Relaxed structures: AgAlSnTe4

One point defect at a time was put into AgAlSnTe4: Ag-on-Al antisite; Te vacancy. The perfect cell has 35 atoms. Its lattice was held, and the atoms relaxed.

AgAlSnTe4 (I-4), relaxed in PBEsol:
{"group": "I-4", "cell": {"a": 6.176, "c": 11.789}, "sites": [["Ag", "2a", 0, 0, 0], ["Al", "2c", 0, 0.5, 0.25], ["Sn", "2b", 0, 0, 0.5], ["Te", "8g", 0.2313, 0.7354, 0.8561]]}

A neutral Ag-on-Al antisite in AgAlSnTe4 (I-4), 35-atom cell, relaxed in PBEsol:
{"group": "I-4", "cell": {"a": 13.81, "c": 11.789}, "sites": [["Ag", "2a", 0, 0, 0], ["Ag", "2c", 0, 0.5, 0.25], ["Ag", "8g", 0.0993, 0.2001, 0.7516], ["Al", "8g", 0.1013, 0.7001, 0.4979], ["Sn", "2d", 0, 0.5, 0.75], ["Sn", "8g", 0.1046, 0.1965, 0.2484], ["Te", "8g", 0.0398, 0.3466, 0.1078], ["Te", "8g", 0.047, 0.8604, 0.3917], ["Te", "8g", 0.0532, 0.831, 0.8952], ["Te", "8g", 0.0602, 0.3509, 0.6063], ["Te", "8g", 0.2366, 0.7487, 0.1028]]}

A neutral Te vacancy in AgAlSnTe4 (I-4), 35-atom cell, relaxed in PBEsol:
34
Lattice="3.0879 9.2638 -5.8944 9.2638 -3.0879 -5.8944 -9.2638 3.0879 -5.8944" pbc="T T T"
Al 0.094 9.331 -14.614
Te 7.856 7.634 -13.49
Te 4.485 4.791 -13.438
Te 1.659 7.624 -13.375
Ag 6.524 5.836 -12.018
Sn -3.145 9.345 -11.885
Sn 3.078 3.052 -11.758
Ag -0.059 6.153 -11.822
Sn 3.238 8.676 -11.263
Te -1.481 7.871 -10.191
Te 1.359 4.537 -10.104
Te -4.792 10.707 -10.103
Te 4.7 1.571 -10.045
Te -1.354 1.686 -10.034
Te 7.722 4.559 -9.99
Al 2.918 6.4 -9.065
Al 3.011 -0.028 -8.761
Al -3.093 6.264 -8.849
Te 4.579 4.758 -7.798
Te -4.735 1.746 -7.653
Te 1.356 8.006 -7.661
Te 7.609 1.647 -7.642
Te -7.656 4.535 -7.604
Te -1.494 4.602 -7.556
Te 1.36 1.303 -7.23
Ag 3.07 3.147 -6.081
Ag 9.238 -3.065 -5.894
Sn 6.228 0.012 -5.867
Ag -3.093 3.065 -5.875
Sn 0.066 6.219 -5.902
Te 4.548 1.588 -4.296
Te -1.569 1.398 -4.248
Te 1.7 4.706 -4.246
Al -0.004 3.089 -3.006
